Relaxed structures from a DFT study of these cases:
- a 2-atom Al cluster on bare WC(0001), ending in W
- a single Al adatom on bare WC(0001), ending in W
- a 3-atom Al cluster on bare WC(0001), ending in W
- a 4-atom Al cluster on bare WC(0001), ending in W
- a 5-atom Al cluster on bare WC(0001), ending in W
- a 6-atom Al cluster on bare WC(0001), ending in W

They can include metastable forms and reference structures, such as a clean host or a free molecule. Learned potentials proposed many of the starting structures, and made any amorphous part.

A slab (Al5C36W48), relaxed in r2SCAN+rVV10 with the first 36 atoms held:
89
Lattice="10.0706 0 0 -5.0353 8.7213 0 0 0 27" pbc="T T F"
W 0 0 2
W 5.035 0 2
W 2.518 1.454 2
W 7.553 1.454 2
W 0 2.907 2
W 5.035 2.907 2
W -2.518 4.361 2
W 2.518 4.361 2
W 0 5.814 2
W 5.035 5.814 2
W -2.518 7.268 2
W 2.518 7.268 2
C 1.678 0 3.416
C 6.714 0 3.416
C -0.839 1.454 3.416
C 4.196 1.454 3.416
C 1.678 2.907 3.416
C 6.714 2.907 3.416
C -0.839 4.361 3.416
C 4.196 4.361 3.416
C -3.357 5.814 3.416
C 1.678 5.814 3.416
C -0.839 7.268 3.416
C 4.196 7.268 3.416
W 0 0 4.833
W 5.035 0 4.833
W 2.518 1.454 4.833
W 7.553 1.454 4.833
W 0 2.907 4.833
W 5.035 2.907 4.833
W -2.518 4.361 4.833
W 2.518 4.361 4.833
W 0 5.814 4.833
W 5.035 5.814 4.833
W -2.518 7.268 4.833
W 2.518 7.268 4.833
C 6.715 0.001 6.252
C -0.837 1.453 6.261
C 4.196 1.455 6.252
C 1.676 2.911 6.257
C 6.711 2.903 6.255
C -0.838 4.36 6.256
C 4.194 4.362 6.261
C 1.679 5.812 6.255
C 6.712 5.815 6.256
C -0.841 7.265 6.253
C 4.2 7.268 6.257
C -3.359 8.72 6.255
W -0.001 0.005 7.677
W 7.555 1.447 7.67
W 2.515 1.455 7.661
W 0.003 2.908 7.676
W 5.029 2.906 7.67
W 2.522 4.363 7.677
W 7.552 4.359 7.66
W 0.001 5.812 7.668
W 5.035 5.817 7.677
W -2.52 7.268 7.668
W 2.52 7.266 7.661
W -0.002 8.718 7.656
C 1.684 0.012 9.1
C 4.179 1.433 9.083
C -0.839 1.461 9.135
C 1.697 2.913 9.097
C 6.699 2.883 9.085
C -0.832 4.375 9.111
C 4.202 4.365 9.135
C -3.349 5.828 9.112
C 1.685 5.825 9.1
C -0.839 7.269 9.084
C 4.192 7.287 9.098
C 1.67 8.696 9.083
W 2.515 1.461 10.448
W 7.53 4.319 10.406
W 2.525 7.269 10.448
W -0.015 8.696 10.434
W 0.022 0.007 10.485
W 7.506 1.404 10.486
W 5.015 2.841 10.486
W 0.043 2.942 10.497
W 2.513 4.382 10.483
W 0.027 5.863 10.479
W 5.043 5.869 10.499
W -2.49 7.316 10.48
Al -1 1.752 12.613
Al -0.916 4.438 12.638
Al 4.542 4.37 12.612
Al -3.244 5.78 12.64
Al 6.734 2.936 12.658

A slab (Al5C36W48), relaxed in r2SCAN+rVV10 with the first 36 atoms held:
89
Lattice="10.0706 0 0 -5.0353 8.7213 0 0 0 27" pbc="T T F"
W 0 0 2
W 5.035 0 2
W 2.518 1.454 2
W 7.553 1.454 2
W 0 2.907 2
W 5.035 2.907 2
W -2.518 4.361 2
W 2.518 4.361 2
W 0 5.814 2
W 5.035 5.814 2
W -2.518 7.268 2
W 2.518 7.268 2
C 1.678 0 3.416
C 6.714 0 3.416
C -0.839 1.454 3.416
C 4.196 1.454 3.416
C 1.678 2.907 3.416
C 6.714 2.907 3.416
C -0.839 4.361 3.416
C 4.196 4.361 3.416
C -3.357 5.814 3.416
C 1.678 5.814 3.416
C -0.839 7.268 3.416
C 4.196 7.268 3.416
W 0 0 4.833
W 5.035 0 4.833
W 2.518 1.454 4.833
W 7.553 1.454 4.833
W 0 2.907 4.833
W 5.035 2.907 4.833
W -2.518 4.361 4.833
W 2.518 4.361 4.833
W 0 5.814 4.833
W 5.035 5.814 4.833
W -2.518 7.268 4.833
W 2.518 7.268 4.833
C 1.678 0 6.256
C 6.716 -0.001 6.257
C 4.196 1.456 6.256
C 9.229 1.452 6.261
C 1.681 2.909 6.26
C 6.714 2.907 6.26
C -0.839 4.361 6.256
C 4.196 4.358 6.257
C 1.678 5.814 6.26
C 6.712 5.812 6.252
C -0.837 7.268 6.252
C 4.194 7.269 6.256
W 5.037 0.002 7.661
W 2.523 1.455 7.668
W 7.55 1.453 7.675
W 0.003 2.902 7.664
W 5.038 2.909 7.674
W -2.516 4.363 7.668
W 2.52 4.363 7.675
W -0.002 5.814 7.668
W 5.032 5.814 7.662
W -2.517 7.266 7.655
W 2.515 7.267 7.673
W 5.031 8.718 7.668
C 9.211 1.428 9.124
C 4.21 1.459 9.105
C 1.711 2.912 9.124
C 6.716 2.931 9.11
C -0.837 4.356 9.115
C 4.204 4.362 9.111
C 1.657 5.824 9.11
C 6.704 5.818 9.087
C -0.838 7.279 9.087
C 4.184 7.259 9.105
C -3.345 8.7 9.086
C 1.674 8.715 9.111
W 0.024 2.866 10.417
W 5.046 5.817 10.446
W -2.501 7.239 10.441
W -0.008 8.713 10.446
W 2.543 1.385 10.476
W 7.483 1.482 10.501
W 5.018 2.915 10.479
W -2.53 4.388 10.473
W 2.528 4.436 10.502
W -0.018 5.838 10.473
W 2.52 7.286 10.479
W -4.988 8.665 10.476
Al 8.573 0.295 12.597
Al 0.845 1.443 12.629
Al 3.012 2.898 12.597
Al -1.553 2.963 12.656
Al 0.729 4.279 12.656

A slab (Al5C36W48), relaxed in r2SCAN+rVV10 with the first 36 atoms held:
89
Lattice="10.0706 0 0 -5.0353 8.7213 0 0 0 27" pbc="T T F"
W 0 0 2
W 5.035 0 2
W 2.518 1.454 2
W 7.553 1.454 2
W 0 2.907 2
W 5.035 2.907 2
W -2.518 4.361 2
W 2.518 4.361 2
W 0 5.814 2
W 5.035 5.814 2
W -2.518 7.268 2
W 2.518 7.268 2
C 1.678 0 3.416
C 6.714 0 3.416
C -0.839 1.454 3.416
C 4.196 1.454 3.416
C 1.678 2.907 3.416
C 6.714 2.907 3.416
C -0.839 4.361 3.416
C 4.196 4.361 3.416
C -3.357 5.814 3.416
C 1.678 5.814 3.416
C -0.839 7.268 3.416
C 4.196 7.268 3.416
W 0 0 4.833
W 5.035 0 4.833
W 2.518 1.454 4.833
W 7.553 1.454 4.833
W 0 2.907 4.833
W 5.035 2.907 4.833
W -2.518 4.361 4.833
W 2.518 4.361 4.833
W 0 5.814 4.833
W 5.035 5.814 4.833
W -2.518 7.268 4.833
W 2.518 7.268 4.833
C -3.356 8.72 6.25
C 6.716 0.001 6.259
C 4.196 1.453 6.251
C 9.227 1.454 6.255
C 1.676 2.909 6.252
C 6.716 2.905 6.258
C -0.842 4.361 6.253
C 4.195 4.361 6.253
C -3.356 5.815 6.257
C 1.68 5.816 6.252
C -0.837 7.269 6.251
C 4.197 7.266 6.252
W 0 0.002 7.663
W 2.512 1.454 7.658
W 7.551 1.451 7.682
W -0.004 2.909 7.668
W 5.035 2.908 7.666
W 2.514 4.361 7.664
W 7.552 4.36 7.671
W 0 5.813 7.667
W 5.038 5.816 7.671
W -2.515 7.27 7.668
W 2.52 7.267 7.669
W 0.002 8.718 7.669
C 1.663 0.014 9.09
C -0.831 1.446 9.11
C 4.175 1.445 9.079
C 1.672 2.91 9.095
C 6.715 2.893 9.13
C -0.825 4.369 9.099
C 4.184 4.37 9.097
C -3.361 5.835 9.124
C 1.658 5.802 9.1
C -0.826 7.255 9.091
C 4.22 7.278 9.081
C 1.67 8.698 9.137
W 2.484 1.463 10.444
W 4.996 2.885 10.444
W 5.006 0.027 10.48
W 7.587 1.41 10.517
W -0.007 2.906 10.458
W -2.493 4.381 10.464
W 2.493 4.354 10.458
W 0.005 5.831 10.464
W 5.03 5.804 10.496
W 2.58 7.196 10.473
W -2.48 7.332 10.476
W -5.031 8.714 10.451
Al 7.772 3.012 12.641
Al -3.08 6.022 12.613
Al 1.411 7.872 12.631
Al 5.59 1.539 12.663
Al 5.235 4.228 12.679

A slab (Al5C36W48), relaxed in RPBE with the first 36 atoms held:
89
Lattice="10.0706 0 0 -5.0353 8.7213 0 0 0 27" pbc="T T F"
W 0 0 2
W 5.035 0 2
W 2.518 1.454 2
W 7.553 1.454 2
W 0 2.907 2
W 5.035 2.907 2
W -2.518 4.361 2
W 2.518 4.361 2
W 0 5.814 2
W 5.035 5.814 2
W -2.518 7.268 2
W 2.518 7.268 2
C 1.678 0 3.416
C 6.714 0 3.416
C -0.839 1.454 3.416
C 4.196 1.454 3.416
C 1.678 2.907 3.416
C 6.714 2.907 3.416
C -0.839 4.361 3.416
C 4.196 4.361 3.416
C -3.357 5.814 3.416
C 1.678 5.814 3.416
C -0.839 7.268 3.416
C 4.196 7.268 3.416
W 0 0 4.833
W 5.035 0 4.833
W 2.518 1.454 4.833
W 7.553 1.454 4.833
W 0 2.907 4.833
W 5.035 2.907 4.833
W -2.518 4.361 4.833
W 2.518 4.361 4.833
W 0 5.814 4.833
W 5.035 5.814 4.833
W -2.518 7.268 4.833
W 2.518 7.268 4.833
C 1.677 -0.001 6.273
C 6.715 0 6.27
C -0.837 1.453 6.278
C 4.195 1.455 6.27
C 1.676 2.911 6.275
C 6.712 2.904 6.273
C -0.839 4.36 6.274
C 4.194 4.362 6.278
C 1.678 5.813 6.273
C 6.712 5.814 6.274
C -0.841 7.265 6.271
C 4.2 7.268 6.276
W 0 0.004 7.712
W 7.555 1.448 7.704
W 2.515 1.455 7.697
W 0.002 2.908 7.712
W 5.03 2.907 7.704
W 2.521 4.362 7.712
W 7.552 4.36 7.697
W 0.001 5.812 7.704
W 5.035 5.817 7.712
W -2.52 7.268 7.704
W 2.52 7.266 7.697
W -0.002 8.718 7.692
C 4.18 1.436 9.136
C 6.702 2.887 9.136
C -0.839 7.268 9.139
C 1.671 8.699 9.136
C 1.683 0.01 9.153
C -0.838 1.46 9.184
C 1.694 2.914 9.152
C -0.833 4.373 9.163
C 4.201 4.365 9.184
C -3.35 5.826 9.163
C 1.684 5.824 9.153
C 4.194 7.285 9.152
W 2.515 1.461 10.516
W 7.531 4.323 10.483
W 0.025 5.858 10.546
W -2.492 7.312 10.546
W 2.525 7.269 10.516
W -0.012 8.7 10.502
W 0.02 0.007 10.555
W 7.508 1.407 10.551
W 5.018 2.846 10.551
W 0.036 2.937 10.566
W 2.514 4.381 10.555
W 5.043 5.861 10.566
Al -0.983 1.704 12.728
Al 4.485 4.362 12.728
Al 6.711 2.902 12.765
Al -0.906 4.425 12.756
Al -3.268 5.789 12.756

A slab (Al5C36W48), relaxed in PBEsol with the first 36 atoms held:
89
Lattice="10.0706 0 0 -5.0353 8.7213 0 0 0 27" pbc="T T F"
W 0 0 2
W 5.035 0 2
W 2.518 1.454 2
W 7.553 1.454 2
W 0 2.907 2
W 5.035 2.907 2
W -2.518 4.361 2
W 2.518 4.361 2
W 0 5.814 2
W 5.035 5.814 2
W -2.518 7.268 2
W 2.518 7.268 2
C 1.678 0 3.416
C 6.714 0 3.416
C -0.839 1.454 3.416
C 4.196 1.454 3.416
C 1.678 2.907 3.416
C 6.714 2.907 3.416
C -0.839 4.361 3.416
C 4.196 4.361 3.416
C -3.357 5.814 3.416
C 1.678 5.814 3.416
C -0.839 7.268 3.416
C 4.196 7.268 3.416
W 0 0 4.833
W 5.035 0 4.833
W 2.518 1.454 4.833
W 7.553 1.454 4.833
W 0 2.907 4.833
W 5.035 2.907 4.833
W -2.518 4.361 4.833
W 2.518 4.361 4.833
W 0 5.814 4.833
W 5.035 5.814 4.833
W -2.518 7.268 4.833
W 2.518 7.268 4.833
C 1.677 -0.001 6.249
C 6.715 0 6.246
C 4.195 1.455 6.246
C 6.711 2.903 6.247
C -0.837 4.36 6.248
C 1.679 5.812 6.249
C 6.712 5.816 6.249
C -0.841 7.265 6.246
C -0.837 1.453 6.253
C 1.677 2.911 6.25
C 4.194 4.362 6.253
C 4.2 7.268 6.251
W 7.552 4.36 7.649
W -0.002 8.718 7.649
W 0 0.004 7.669
W 7.555 1.447 7.66
W 2.514 1.454 7.654
W 0.003 2.908 7.667
W 5.028 2.906 7.66
W 2.521 4.363 7.669
W 0.001 5.813 7.66
W 5.035 5.818 7.668
W -2.52 7.268 7.66
W 2.52 7.266 7.654
C 1.684 0.011 9.089
C 4.179 1.433 9.072
C -0.839 1.46 9.118
C 1.696 2.913 9.087
C 6.7 2.883 9.066
C -0.83 4.375 9.094
C 4.202 4.364 9.118
C -3.349 5.829 9.094
C 1.685 5.825 9.089
C -0.84 7.267 9.074
C 4.192 7.286 9.087
C 1.669 8.696 9.072
W 2.514 1.46 10.432
W 7.529 4.319 10.383
W 2.525 7.268 10.432
W -0.012 8.7 10.418
W 0.019 0.008 10.469
W 7.506 1.409 10.462
W 5.02 2.844 10.462
W 0.034 2.939 10.475
W 2.514 4.381 10.469
W 0.025 5.86 10.459
W 5.045 5.859 10.476
W -2.491 7.313 10.46
Al 9.089 1.694 12.583
Al 6.716 2.91 12.625
Al -0.924 4.402 12.606
Al 4.475 4.356 12.583
Al -3.277 5.759 12.607

A slab (Al6C36W48), relaxed in r2SCAN+rVV10 with the first 36 atoms held:
90
Lattice="10.0706 0 0 -5.0353 8.7213 0 0 0 27" pbc="T T F"
W 0 0 2
W 5.035 0 2
W 2.518 1.454 2
W 7.553 1.454 2
W 0 2.907 2
W 5.035 2.907 2
W -2.518 4.361 2
W 2.518 4.361 2
W 0 5.814 2
W 5.035 5.814 2
W -2.518 7.268 2
W 2.518 7.268 2
C 1.678 0 3.416
C 6.714 0 3.416
C -0.839 1.454 3.416
C 4.196 1.454 3.416
C 1.678 2.907 3.416
C 6.714 2.907 3.416
C -0.839 4.361 3.416
C 4.196 4.361 3.416
C -3.357 5.814 3.416
C 1.678 5.814 3.416
C -0.839 7.268 3.416
C 4.196 7.268 3.416
W 0 0 4.833
W 5.035 0 4.833
W 2.518 1.454 4.833
W 7.553 1.454 4.833
W 0 2.907 4.833
W 5.035 2.907 4.833
W -2.518 4.361 4.833
W 2.518 4.361 4.833
W 0 5.814 4.833
W 5.035 5.814 4.833
W -2.518 7.268 4.833
W 2.518 7.268 4.833
C 1.678 0.001 6.254
C 6.715 0.002 6.262
C 4.197 1.454 6.258
C 9.23 1.454 6.262
C 1.678 2.906 6.254
C 6.714 2.906 6.262
C -0.84 4.36 6.258
C 4.197 4.361 6.254
C 1.678 5.815 6.254
C 6.713 5.813 6.254
C -0.838 7.268 6.254
C 4.196 7.268 6.258
W 0.001 0.001 7.669
W 2.519 1.454 7.665
W 7.553 1.454 7.676
W 0.001 2.906 7.67
W 5.036 2.909 7.67
W 2.518 4.361 7.659
W 7.551 4.361 7.67
W -0.001 5.813 7.665
W 5.035 5.815 7.665
W -2.518 7.268 7.659
W 2.516 7.268 7.669
W 0 8.72 7.669
C 1.689 -0.001 9.098
C -0.822 1.454 9.139
C 4.189 1.454 9.089
C 1.689 2.907 9.098
C 6.705 2.922 9.139
C -0.836 4.367 9.089
C 4.19 4.37 9.098
C -3.362 5.824 9.098
C 1.673 5.805 9.098
C -0.845 7.259 9.098
C 4.199 7.262 9.089
C 1.67 8.707 9.139
W 2.518 4.36 10.44
W -2.518 7.268 10.44
W 4.959 0.011 10.483
W 2.489 1.453 10.468
W 7.553 1.454 10.456
W 4.959 2.897 10.483
W 0.029 2.978 10.483
W -2.471 4.421 10.483
W 0.015 5.84 10.468
W 5.049 5.789 10.468
W 2.565 7.208 10.483
W 5.064 8.65 10.483
Al 0.497 1.453 12.603
Al 5.857 1.453 12.638
Al -1.67 2.922 12.638
Al 6.045 4.064 12.604
Al 1.01 7.564 12.604
Al 3.365 8.706 12.638

A slab (Al6C36W48, net moment 1.8 μB), relaxed in r2SCAN+rVV10 with the first 36 atoms held:
90
Lattice="10.0706 0 0 -5.0353 8.7213 0 0 0 27" pbc="T T F"
W 0 0 2
W 5.035 0 2
W 2.518 1.454 2
W 7.553 1.454 2
W 0 2.907 2
W 5.035 2.907 2
W -2.518 4.361 2
W 2.518 4.361 2
W 0 5.814 2
W 5.035 5.814 2
W -2.518 7.268 2
W 2.518 7.268 2
C 1.678 0 3.416
C 6.714 0 3.416
C -0.839 1.454 3.416
C 4.196 1.454 3.416
C 1.678 2.907 3.416
C 6.714 2.907 3.416
C -0.839 4.361 3.416
C 4.196 4.361 3.416
C -3.357 5.814 3.416
C 1.678 5.814 3.416
C -0.839 7.268 3.416
C 4.196 7.268 3.416
W 0 0 4.833
W 5.035 0 4.833
W 2.518 1.454 4.833
W 7.553 1.454 4.833
W 0 2.907 4.833
W 5.035 2.907 4.833
W -2.518 4.361 4.833
W 2.518 4.361 4.833
W 0 5.814 4.833
W 5.035 5.814 4.833
W -2.518 7.268 4.833
W 2.518 7.268 4.833
C 1.677 0.002 6.256
C -0.838 1.453 6.255
C 4.196 1.454 6.26
C 1.677 2.904 6.255
C 6.713 2.91 6.256
C -0.84 4.361 6.259
C 4.199 4.36 6.255
C -3.357 5.813 6.255
C 1.678 5.816 6.254
C -0.838 7.268 6.254
C 4.196 7.268 6.259
C 1.677 8.72 6.253
W 5.032 0.005 7.67
W 2.517 1.45 7.672
W 7.552 1.454 7.662
W -0.003 2.905 7.67
W 5.038 2.906 7.672
W -2.512 4.362 7.672
W 2.519 4.359 7.658
W -0.002 5.816 7.668
W 5.039 5.816 7.669
W -2.517 7.269 7.662
W 2.518 7.27 7.668
W 5.031 8.717 7.672
C 6.706 0.022 9.092
C 9.211 1.437 9.094
C 4.192 1.461 9.131
C 1.673 2.898 9.095
C 6.739 2.903 9.096
C -0.834 4.362 9.129
C 4.206 4.361 9.095
C -3.332 5.824 9.094
C 1.678 5.816 9.09
C -0.855 7.285 9.092
C 4.193 7.264 9.129
C -3.366 8.698 9.096
W 2.52 4.357 10.416
W -0.003 0.007 10.49
W 5.036 0 10.466
W 2.472 1.421 10.49
W 7.547 1.455 10.455
W -0.009 2.861 10.478
W 5.087 2.931 10.49
W -2.522 4.368 10.489
W 5.08 5.799 10.478
W 0 5.864 10.475
W -2.515 7.273 10.455
W 2.474 7.292 10.475
Al 3.991 1.809 12.621
Al -0.672 4.387 12.605
Al 1.673 5.829 12.639
Al 4.094 7.143 12.605
Al 1.618 2.983 12.652
Al 4.161 4.454 12.651

A slab (Al6C36W48), relaxed in r2SCAN+rVV10 with the first 36 atoms held:
90
Lattice="10.0706 0 0 -5.0353 8.7213 0 0 0 27" pbc="T T F"
W 0 0 2
W 5.035 0 2
W 2.518 1.454 2
W 7.553 1.454 2
W 0 2.907 2
W 5.035 2.907 2
W -2.518 4.361 2
W 2.518 4.361 2
W 0 5.814 2
W 5.035 5.814 2
W -2.518 7.268 2
W 2.518 7.268 2
C 1.678 0 3.416
C 6.714 0 3.416
C -0.839 1.454 3.416
C 4.196 1.454 3.416
C 1.678 2.907 3.416
C 6.714 2.907 3.416
C -0.839 4.361 3.416
C 4.196 4.361 3.416
C -3.357 5.814 3.416
C 1.678 5.814 3.416
C -0.839 7.268 3.416
C 4.196 7.268 3.416
W 0 0 4.833
W 5.035 0 4.833
W 2.518 1.454 4.833
W 7.553 1.454 4.833
W 0 2.907 4.833
W 5.035 2.907 4.833
W -2.518 4.361 4.833
W 2.518 4.361 4.833
W 0 5.814 4.833
W 5.035 5.814 4.833
W -2.518 7.268 4.833
W 2.518 7.268 4.833
C 1.679 0.002 6.248
C 6.713 0.002 6.263
C -0.842 1.456 6.254
C 4.2 1.45 6.255
C 1.678 2.909 6.251
C 6.714 2.905 6.258
C -0.84 4.362 6.255
C 4.196 4.359 6.252
C -3.355 5.812 6.251
C 1.679 5.815 6.256
C -0.837 7.269 6.26
C 4.194 7.267 6.251
W 0.002 0.006 7.657
W 2.521 1.46 7.659
W 7.55 1.454 7.679
W -0.002 2.908 7.666
W 5.034 2.906 7.671
W 2.517 4.361 7.662
W 7.551 4.356 7.671
W 0 5.811 7.673
W 5.037 5.811 7.658
W -2.516 7.267 7.661
W 2.518 7.271 7.671
W 0.002 8.717 7.686
C 1.678 0.031 9.059
C -0.827 1.458 9.102
C 4.194 1.455 9.113
C 1.679 2.908 9.102
C 6.702 2.918 9.112
C -0.852 4.355 9.105
C 4.193 4.364 9.094
C 1.686 5.809 9.101
C 6.712 5.791 9.096
C -0.854 7.24 9.124
C 4.219 7.265 9.078
C 6.703 0.004 9.164
W 2.493 1.446 10.446
W 5.03 5.801 10.444
W -2.605 7.303 10.437
W -5.02 8.718 10.441
W 7.568 1.511 10.502
W 0.009 2.915 10.46
W 5.029 2.917 10.46
W 2.535 4.345 10.454
W -2.511 4.377 10.478
W 0.032 5.779 10.483
W 2.577 7.233 10.471
W -0.079 8.707 10.518
Al 8.438 0.044 12.635
Al 6.025 1.18 12.627
Al -1.362 6.702 12.604
Al 1.188 7.04 12.639
Al -0.431 8.397 14.329
Al 2.103 8.481 14.838

A slab (Al6C36W48), relaxed in RPBE with the first 36 atoms held:
90
Lattice="10.0706 0 0 -5.0353 8.7213 0 0 0 27" pbc="T T F"
W 0 0 2
W 5.035 0 2
W 2.518 1.454 2
W 7.553 1.454 2
W 0 2.907 2
W 5.035 2.907 2
W -2.518 4.361 2
W 2.518 4.361 2
W 0 5.814 2
W 5.035 5.814 2
W -2.518 7.268 2
W 2.518 7.268 2
C 1.678 0 3.416
C 6.714 0 3.416
C -0.839 1.454 3.416
C 4.196 1.454 3.416
C 1.678 2.907 3.416
C 6.714 2.907 3.416
C -0.839 4.361 3.416
C 4.196 4.361 3.416
C -3.357 5.814 3.416
C 1.678 5.814 3.416
C -0.839 7.268 3.416
C 4.196 7.268 3.416
W 0 0 4.833
W 5.035 0 4.833
W 2.518 1.454 4.833
W 7.553 1.454 4.833
W 0 2.907 4.833
W 5.035 2.907 4.833
W -2.518 4.361 4.833
W 2.518 4.361 4.833
W 0 5.814 4.833
W 5.035 5.814 4.833
W -2.518 7.268 4.833
W 2.518 7.268 4.833
C 1.678 0.001 6.273
C 6.715 0.002 6.279
C 4.196 1.454 6.276
C 9.229 1.454 6.279
C 1.678 2.907 6.273
C 6.715 2.905 6.279
C -0.84 4.36 6.276
C 4.197 4.36 6.273
C -3.357 5.813 6.273
C 1.678 5.815 6.273
C -0.838 7.268 6.273
C 4.196 7.268 6.276
W 0.001 0.002 7.705
W 2.519 1.454 7.7
W 7.553 1.454 7.714
W 0.001 2.906 7.705
W 5.036 2.908 7.705
W 2.518 4.361 7.695
W 7.551 4.361 7.705
W -0.001 5.813 7.7
W 5.035 5.815 7.7
W -2.518 7.268 7.695
W 2.516 7.268 7.705
W 0.001 8.72 7.705
C 4.19 1.454 9.144
C -0.836 4.366 9.144
C 4.199 7.263 9.144
C 1.688 0 9.151
C -0.825 1.454 9.191
C 1.688 2.907 9.151
C 6.706 2.92 9.191
C 4.191 4.369 9.151
C -3.362 5.823 9.151
C 1.674 5.806 9.151
C -0.844 7.26 9.151
C 1.671 8.709 9.191
W 2.491 1.454 10.537
W 7.553 1.454 10.536
W 2.518 4.361 10.509
W 0.013 5.837 10.537
W 5.048 5.792 10.537
W -2.518 7.268 10.508
W 4.967 0.009 10.551
W 4.967 2.899 10.551
W 0.027 2.971 10.551
W -2.476 4.415 10.551
W 2.559 7.213 10.551
W 5.062 8.658 10.551
Al 0.528 1.454 12.72
Al 6.03 4.091 12.72
Al 0.995 7.537 12.72
Al 5.831 1.453 12.756
Al -1.657 2.945 12.756
Al 3.378 8.684 12.756

A slab (Al6C36W48), relaxed in PBEsol with the first 36 atoms held:
90
Lattice="10.0706 0 0 -5.0353 8.7213 0 0 0 27" pbc="T T F"
W 0 0 2
W 5.035 0 2
W 2.518 1.454 2
W 7.553 1.454 2
W 0 2.907 2
W 5.035 2.907 2
W -2.518 4.361 2
W 2.518 4.361 2
W 0 5.814 2
W 5.035 5.814 2
W -2.518 7.268 2
W 2.518 7.268 2
C 1.678 0 3.416
C 6.714 0 3.416
C -0.839 1.454 3.416
C 4.196 1.454 3.416
C 1.678 2.907 3.416
C 6.714 2.907 3.416
C -0.839 4.361 3.416
C 4.196 4.361 3.416
C -3.357 5.814 3.416
C 1.678 5.814 3.416
C -0.839 7.268 3.416
C 4.196 7.268 3.416
W 0 0 4.833
W 5.035 0 4.833
W 2.518 1.454 4.833
W 7.553 1.454 4.833
W 0 2.907 4.833
W 5.035 2.907 4.833
W -2.518 4.361 4.833
W 2.518 4.361 4.833
W 0 5.814 4.833
W 5.035 5.814 4.833
W -2.518 7.268 4.833
W 2.518 7.268 4.833
C 1.678 0.001 6.248
C 1.678 2.907 6.248
C 4.197 4.361 6.248
C -3.357 5.814 6.248
C 1.678 5.815 6.248
C -0.839 7.268 6.248
C 6.714 0.001 6.254
C 4.197 1.454 6.251
C 9.23 1.454 6.254
C 6.714 2.906 6.254
C -0.84 4.36 6.251
C 4.196 7.268 6.251
W 0.002 0.001 7.661
W 2.519 1.454 7.657
W 7.553 1.454 7.667
W 0.002 2.906 7.661
W 5.035 2.909 7.661
W 2.518 4.361 7.653
W 7.551 4.362 7.661
W -0.001 5.813 7.657
W 5.035 5.815 7.657
W -2.518 7.268 7.652
W 2.516 7.267 7.661
W 0 8.72 7.661
C 1.689 0 9.086
C -0.821 1.454 9.122
C 4.189 1.454 9.076
C 1.689 2.908 9.086
C 6.705 2.923 9.122
C -0.836 4.367 9.076
C 4.19 4.37 9.086
C -3.362 5.824 9.086
C 1.673 5.805 9.086
C -0.845 7.259 9.086
C 4.199 7.262 9.077
C 1.669 8.705 9.122
W 7.553 1.454 10.434
W 2.518 4.361 10.425
W -2.518 7.268 10.425
W 4.965 0.01 10.462
W 2.492 1.454 10.45
W 4.965 2.897 10.462
W 0.027 2.973 10.462
W -2.474 4.417 10.462
W 0.013 5.837 10.45
W 5.048 5.792 10.45
W 2.562 7.212 10.462
W 5.062 8.655 10.462
Al 0.522 1.454 12.578
Al 5.849 1.453 12.611
Al -1.666 2.929 12.611
Al 6.033 4.085 12.578
Al 0.998 7.542 12.578
Al 3.369 8.699 12.611

A slab (Al6C36W48), relaxed in RPBE with the first 36 atoms held:
90
Lattice="10.0706 0 0 -5.0353 8.7213 0 0 0 27" pbc="T T F"
W 0 0 2
W 5.035 0 2
W 2.518 1.454 2
W 7.553 1.454 2
W 0 2.907 2
W 5.035 2.907 2
W -2.518 4.361 2
W 2.518 4.361 2
W 0 5.814 2
W 5.035 5.814 2
W -2.518 7.268 2
W 2.518 7.268 2
C 1.678 0 3.416
C 6.714 0 3.416
C -0.839 1.454 3.416
C 4.196 1.454 3.416
C 1.678 2.907 3.416
C 6.714 2.907 3.416
C -0.839 4.361 3.416
C 4.196 4.361 3.416
C -3.357 5.814 3.416
C 1.678 5.814 3.416
C -0.839 7.268 3.416
C 4.196 7.268 3.416
W 0 0 4.833
W 5.035 0 4.833
W 2.518 1.454 4.833
W 7.553 1.454 4.833
W 0 2.907 4.833
W 5.035 2.907 4.833
W -2.518 4.361 4.833
W 2.518 4.361 4.833
W 0 5.814 4.833
W 5.035 5.814 4.833
W -2.518 7.268 4.833
W 2.518 7.268 4.833
C 1.678 0.002 6.267
C 6.713 0.002 6.281
C -0.842 1.456 6.272
C 4.2 1.45 6.274
C 1.678 2.908 6.27
C 6.714 2.905 6.276
C -0.84 4.363 6.273
C 4.196 4.359 6.271
C -3.355 5.813 6.27
C 1.679 5.815 6.274
C -0.838 7.269 6.277
C 4.193 7.267 6.269
W 0.001 0.005 7.692
W 2.521 1.459 7.695
W 7.55 1.454 7.714
W -0.002 2.908 7.7
W 5.035 2.905 7.707
W 2.517 4.361 7.698
W 7.552 4.357 7.705
W 0 5.812 7.708
W 5.036 5.811 7.693
W -2.516 7.267 7.696
W 2.518 7.272 7.707
W 0.002 8.717 7.721
C 1.677 0.028 9.115
C 4.194 4.364 9.145
C 6.712 5.794 9.147
C 4.214 7.265 9.132
C 6.704 0.004 9.216
C -0.829 1.458 9.153
C 4.195 1.453 9.166
C 1.679 2.906 9.154
C 6.706 2.917 9.165
C -0.849 4.357 9.157
C 1.685 5.81 9.155
C -0.852 7.244 9.176
W 2.497 1.445 10.514
W 0.008 2.914 10.524
W 5.031 2.916 10.527
W 2.533 4.344 10.52
W -2.512 4.378 10.543
W 5.03 5.803 10.51
W 2.571 7.234 10.543
W -2.599 7.298 10.508
W -5.025 8.718 10.512
W 7.572 1.509 10.573
W 0.027 5.784 10.554
W -0.072 8.707 10.588
Al 6.016 1.197 12.74
Al -1.376 6.686 12.721
Al 8.457 0.035 12.752
Al 1.192 7.026 12.762
Al -0.474 8.422 14.47
Al 2.116 8.483 15.005
